Relaxed structures: Imma BaAg2(011) on Cmcm CaTi2O4(021)

5 cells of BaAg2(011) on 4 of CaTi2O4(021), with [1-11] along [100]; the film is strained by −1.6% and −2.9% in the plane and +2.5% along its normal. The learned potential PET-MAD placed the film on the substrate, for up to three pairs of terminations. DFT then relaxed up to 6 Å on each side of the interface, with the rest of the substrate held and the rest of the film rigid, and the same atoms of each slab alone.

The interface (40 Ag, 20 Ba, 24 Ca, 96 O and 48 Ti atoms), relaxed in r2SCAN+rVV10:
228
Lattice="6.1402 0 0 3.0701 22.2764 0 0 0 38.4" pbc="T T F"
O 1.537 9.723 6.843
O 4.607 9.723 6.843
O 3.072 20.861 6.843
O 6.142 20.861 6.843
Ti 3.072 10.102 7.806
Ti 6.142 10.102 7.806
Ti 4.607 21.24 7.806
Ti 7.677 21.24 7.806
Ti 1.552 4.645 7.953
Ti 4.622 4.645 7.953
Ti 3.087 15.783 7.953
Ti 6.157 15.783 7.953
O 1.54 6.623 8.11
O 4.611 6.623 8.11
O 3.075 17.762 8.11
O 6.146 17.762 8.11
O 1.541 2.84 8.307
O 4.611 2.84 8.307
O 3.076 13.978 8.307
O 6.146 13.978 8.307
O 3.075 0.179 8.808
O 6.145 0.179 8.808
O 4.61 11.317 8.808
O 7.68 11.317 8.808
O 3.072 8.883 9.225
O 6.142 8.883 9.225
O 4.607 20.021 9.225
O 7.677 20.021 9.225
Ti 3.075 6.894 9.32
Ti 6.145 6.894 9.32
Ti 4.61 18.032 9.32
Ti 7.68 18.032 9.32
O 3.065 4.947 9.402
O 6.135 4.947 9.402
O 4.6 16.085 9.402
O 7.67 16.085 9.402
Ti 1.536 1.395 9.451
Ti 4.606 1.395 9.451
Ti 3.071 12.533 9.451
Ti 6.141 12.533 9.451
O 3.072 2.333 10.566
O 6.142 2.333 10.566
O 4.607 13.472 10.566
O 7.677 13.472 10.566
O 1.537 6.946 10.802
O 4.607 6.946 10.802
Ca 1.539 9.669 10.763
Ca 4.609 9.669 10.763
O 3.072 18.084 10.802
O 6.142 18.084 10.802
Ca 3.074 20.807 10.763
Ca 6.144 20.807 10.763
Ca 1.535 4.103 10.938
Ca 4.605 4.103 10.938
Ca 3.07 15.241 10.938
Ca 6.14 15.241 10.938
O 1.537 0.295 11.197
O 4.608 0.295 11.197
O 3.072 11.434 11.197
O 6.143 11.434 11.197
Ti 3.072 1.276 12.22
Ti 6.142 1.276 12.22
Ti 3.07 6.866 12.199
Ti 6.14 6.866 12.199
Ti 4.607 12.414 12.22
Ti 7.678 12.414 12.22
Ti 4.605 18.004 12.199
Ti 7.675 18.004 12.199
O 3.071 8.841 12.41
O 6.141 8.841 12.41
O 4.606 19.979 12.41
O 7.676 19.979 12.41
O 3.07 4.917 12.479
O 6.14 4.917 12.479
O 4.605 16.055 12.479
O 7.675 16.055 12.479
O 1.535 2.401 13.036
O 4.605 2.401 13.036
O 3.07 13.54 13.036
O 6.14 13.54 13.036
O 1.535 11.024 13.593
O 4.605 11.024 13.593
O 3.07 22.163 13.593
O 6.14 22.163 13.593
O 1.535 7.077 13.65
O 4.605 7.077 13.65
O 3.07 18.215 13.65
O 6.14 18.215 13.65
Ti 3.07 3.502 13.837
Ti 6.14 3.502 13.837
Ti 4.605 14.641 13.837
Ti 7.675 14.641 13.837
Ti 1.535 9.082 13.859
Ti 4.605 9.082 13.859
Ti 3.07 20.22 13.859
Ti 6.14 20.22 13.859
O 1.534 4.497 14.864
O 4.606 4.497 14.857
O 3.068 15.636 14.905
O 6.14 15.629 14.918
Ca 1.537 0.709 15.149
Ca 4.609 0.678 15.151
Ca 3.066 6.237 15.225
Ca 6.143 6.247 15.226
O 3.066 9.006 15.195
O 6.144 8.991 15.198
Ca 3.069 11.787 15.17
Ca 6.139 11.846 15.177
O 4.607 20.142 15.21
O 7.677 20.148 15.21
Ca 4.617 17.392 15.275
Ca 7.671 17.392 15.27
O 3.084 2.449 15.512
O 6.129 2.445 15.501
O 4.574 13.574 15.528
O 7.7 13.576 15.536
Ti 4.606 8.93 16.536
Ti 4.614 3.446 16.557
Ti 1.524 3.496 16.6
Ti 1.536 8.92 16.556
Ti 3.078 14.536 16.582
Ti 3.074 20.111 16.559
Ti 6.142 20.091 16.56
O 1.536 10.914 16.746
O 4.598 10.907 16.738
Ti 6.125 14.608 16.652
O 3.077 22.102 16.724
O 6.151 22.105 16.736
O 1.548 6.981 16.818
O 4.59 6.998 16.761
O 3.077 18.163 16.805
O 6.164 18.161 16.925
O 3.097 4.551 17.3
O 6.106 4.599 17.26
O 4.529 15.673 17.411
O 7.74 15.643 17.456
O 1.52 1.976 17.8
O 4.633 1.974 17.807
O 3.077 13.034 17.842
O 6.112 13.038 17.842
O 3.058 9.102 18.014
O 6.156 9.099 18.004
O 4.617 20.353 18.024
O 7.676 20.374 18.029
Ti 1.558 0.097 18.152
Ti 4.583 0.093 18.193
Ti 1.509 5.581 18.204
Ti 4.64 5.69 18.222
Ti 3.045 11.113 18.238
Ti 6.14 11.116 18.188
Ti 6.121 16.634 18.269
Ti 3.081 16.996 18.368
O 6.064 6.497 19.231
Ca 3.083 2.768 19.264
O 3.159 6.439 19.279
Ca 7.654 13.732 19.304
O 4.503 17.744 19.311
O 7.906 17.847 19.335
O 0.043 0.101 19.381
O 3.062 0.265 19.39
Ca 6.139 2.632 19.398
O 4.643 11.067 19.376
O 7.625 11.136 19.396
Ca 1.573 8.108 19.525
Ca 4.596 8.396 19.532
Ca 4.584 13.585 19.458
Ca 6.161 19.29 19.459
Ca 3.069 20.025 19.652
Ag 5.931 15.71 21.026
Ba 4.176 5.457 21.801
Ag 3.348 11.451 21.814
Ba 2.101 0.532 21.902
Ba 6.414 10.465 21.945
Ba 3.219 17.669 21.895
Ag 5.022 2.139 22.23
Ag 1.18 3.924 22.168
Ag 7.089 7 22.365
Ag 3.225 8.694 22.4
Ag 5.988 19.745 22.374
Ag 5.17 13.462 22.59
Ag 8.276 21.412 22.647
Ba 2.1 14.342 22.782
Ag 6.234 17.207 23.34
Ag 3.118 3.128 24.228
Ag 5.059 7.655 24.287
Ag 4.322 20.878 24.404
Ag 6.656 12.161 24.677
Ag 2.334 16.648 24.904
Ba 3.64 10.787 25.263
Ba 6.127 1.89 25.394
Ba 1.878 6.298 25.437
Ag 3.05 0.553 25.532
Ag 4.917 5.022 25.518
Ag 4.486 18.311 25.491
Ba 7.455 19.793 25.519
Ag 6.757 9.475 25.624
Ba 5.414 15.163 25.69
Ag 2.359 13.912 25.886
Ba 3.209 3.112 28.02
Ba 5.051 7.568 28.02
Ba 6.894 12.023 28.02
Ba 2.595 16.478 28.02
Ba 4.437 20.933 28.02
Ag 6.245 4.439 28.128
Ag 1.946 8.894 28.128
Ag 3.788 13.35 28.128
Ag 5.631 17.805 28.128
Ag 7.473 22.26 28.128
Ag 6.3 1.802 29.15
Ag 2.002 6.257 29.15
Ag 3.844 10.713 29.15
Ag 5.686 15.168 29.15
Ag 7.528 19.623 29.15
Ag 2.451 0.818 30.457
Ag 4.294 5.273 30.457
Ag 6.136 9.729 30.457
Ag 7.978 14.184 30.457
Ag 3.68 18.639 30.457
Ag 4.406 2.614 31.124
Ag 6.248 7.07 31.124
Ag 1.95 11.525 31.124
Ag 3.792 15.98 31.124
Ag 5.634 20.435 31.124
Ba 1.264 3.964 31.594
Ba 3.106 8.419 31.594
Ba 4.948 12.874 31.594
Ba 6.79 17.33 31.594
Ba 8.632 21.785 31.594

The slab of Cmcm CaTi2O4(021) alone (24 Ca, 96 O and 48 Ti atoms), relaxed in r2SCAN+rVV10:
168
Lattice="6.1402 0 0 3.0701 22.2764 0 0 0 25.92" pbc="T T F"
O 1.537 9.723 6.648
O 4.607 9.723 6.648
O 3.072 20.861 6.648
O 6.142 20.861 6.648
Ti 3.072 10.102 7.611
Ti 6.142 10.102 7.611
Ti 4.607 21.24 7.611
Ti 7.677 21.24 7.611
Ti 1.552 4.645 7.758
Ti 4.622 4.645 7.758
Ti 3.087 15.783 7.758
Ti 6.157 15.783 7.758
O 1.54 6.623 7.915
O 4.611 6.623 7.915
O 3.075 17.762 7.915
O 6.146 17.762 7.915
O 1.541 2.84 8.113
O 4.611 2.84 8.113
O 3.076 13.978 8.113
O 6.146 13.978 8.113
O 3.075 0.179 8.613
O 6.145 0.179 8.613
O 4.61 11.317 8.613
O 7.68 11.317 8.613
O 3.072 8.883 9.03
O 6.142 8.883 9.03
O 4.607 20.021 9.03
O 7.677 20.021 9.03
Ti 3.075 6.894 9.125
Ti 6.145 6.894 9.125
Ti 4.61 18.032 9.125
Ti 7.68 18.032 9.125
O 3.065 4.947 9.207
O 6.135 4.947 9.207
O 4.6 16.085 9.207
O 7.67 16.085 9.207
Ti 1.536 1.395 9.256
Ti 4.606 1.395 9.256
Ti 3.071 12.533 9.256
Ti 6.141 12.533 9.256
O 3.072 2.333 10.371
O 6.142 2.333 10.371
O 4.607 13.472 10.371
O 7.677 13.472 10.371
O 1.537 6.946 10.607
O 4.607 6.946 10.607
Ca 1.539 9.669 10.568
Ca 4.609 9.669 10.568
O 3.072 18.084 10.607
O 6.142 18.084 10.607
Ca 3.074 20.807 10.568
Ca 6.144 20.807 10.568
Ca 1.535 4.103 10.743
Ca 4.605 4.103 10.743
Ca 3.07 15.241 10.743
Ca 6.14 15.241 10.743
O 1.537 0.295 11.002
O 4.608 0.295 11.002
O 3.072 11.434 11.002
O 6.143 11.434 11.002
Ti 3.072 1.276 12.025
Ti 6.142 1.276 12.025
Ti 3.07 6.866 12.005
Ti 6.14 6.866 12.005
Ti 4.607 12.414 12.025
Ti 7.678 12.414 12.025
Ti 4.605 18.004 12.005
Ti 7.675 18.004 12.005
O 3.071 8.841 12.215
O 6.141 8.841 12.215
O 4.606 19.979 12.215
O 7.676 19.979 12.215
O 3.07 4.917 12.284
O 6.14 4.917 12.284
O 4.605 16.055 12.284
O 7.675 16.055 12.284
O 1.535 2.401 12.841
O 4.605 2.401 12.841
O 3.07 13.54 12.841
O 6.14 13.54 12.841
O 1.535 11.024 13.398
O 4.605 11.024 13.398
O 3.07 22.163 13.398
O 6.14 22.163 13.398
O 1.535 7.077 13.455
O 4.605 7.077 13.455
O 3.07 18.215 13.455
O 6.14 18.215 13.455
Ti 3.07 3.502 13.642
Ti 6.14 3.502 13.642
Ti 4.605 14.641 13.642
Ti 7.675 14.641 13.642
Ti 1.535 9.082 13.664
Ti 4.605 9.082 13.664
Ti 3.07 20.22 13.664
Ti 6.14 20.22 13.664
O 1.535 4.497 14.692
O 4.605 4.497 14.692
O 3.07 15.636 14.692
O 6.14 15.636 14.692
Ca 1.535 0.693 14.971
Ca 4.605 0.692 14.971
Ca 3.07 6.25 15.049
Ca 6.14 6.25 15.049
O 3.07 8.995 15.007
O 6.14 8.995 15.007
Ca 3.07 11.83 14.971
Ca 6.14 11.831 14.971
Ca 4.605 17.389 15.05
Ca 7.675 17.389 15.05
O 4.605 20.133 15.007
O 7.675 20.134 15.007
O 3.071 2.448 15.321
O 6.14 2.448 15.32
O 4.605 13.586 15.32
O 7.675 13.586 15.32
Ti 1.535 8.946 16.345
Ti 4.605 8.946 16.345
Ti 3.07 20.084 16.345
Ti 6.14 20.084 16.345
Ti 1.534 3.468 16.407
Ti 4.605 3.466 16.406
Ti 3.07 14.604 16.406
Ti 6.14 14.605 16.407
O 1.535 10.928 16.539
O 4.605 10.928 16.539
O 3.07 22.066 16.54
O 6.14 22.067 16.54
O 1.535 6.995 16.63
O 4.605 6.995 16.63
O 3.07 18.133 16.63
O 6.14 18.133 16.63
O 3.071 4.557 17.138
O 6.139 4.56 17.135
O 4.604 15.696 17.137
O 7.676 15.697 17.136
O 1.534 1.942 17.622
O 4.606 1.942 17.622
O 3.07 13.08 17.622
O 6.14 13.08 17.622
O 3.07 9.146 17.845
O 6.14 9.146 17.845
O 4.605 20.284 17.845
O 7.675 20.284 17.845
Ti 1.535 0.021 18.017
Ti 4.605 0.021 18.017
Ti 3.07 11.159 18.017
Ti 6.14 11.159 18.017
Ti 1.534 5.649 18.062
Ti 4.605 5.653 18.065
Ti 3.069 16.79 18.064
Ti 6.14 16.788 18.062
Ca 3.07 2.59 19.135
Ca 6.14 2.585 19.14
O 3.072 6.55 19.054
O 6.138 6.55 19.055
Ca 4.605 13.725 19.138
Ca 7.675 13.724 19.139
O 4.604 17.688 19.055
O 7.676 17.688 19.055
O 3.07 0.114 19.16
O 6.14 0.112 19.161
O 4.605 11.25 19.16
O 7.675 11.251 19.16
Ca 1.535 8.266 19.294
Ca 4.605 8.273 19.297
Ca 3.07 19.409 19.296
Ca 6.14 19.405 19.294
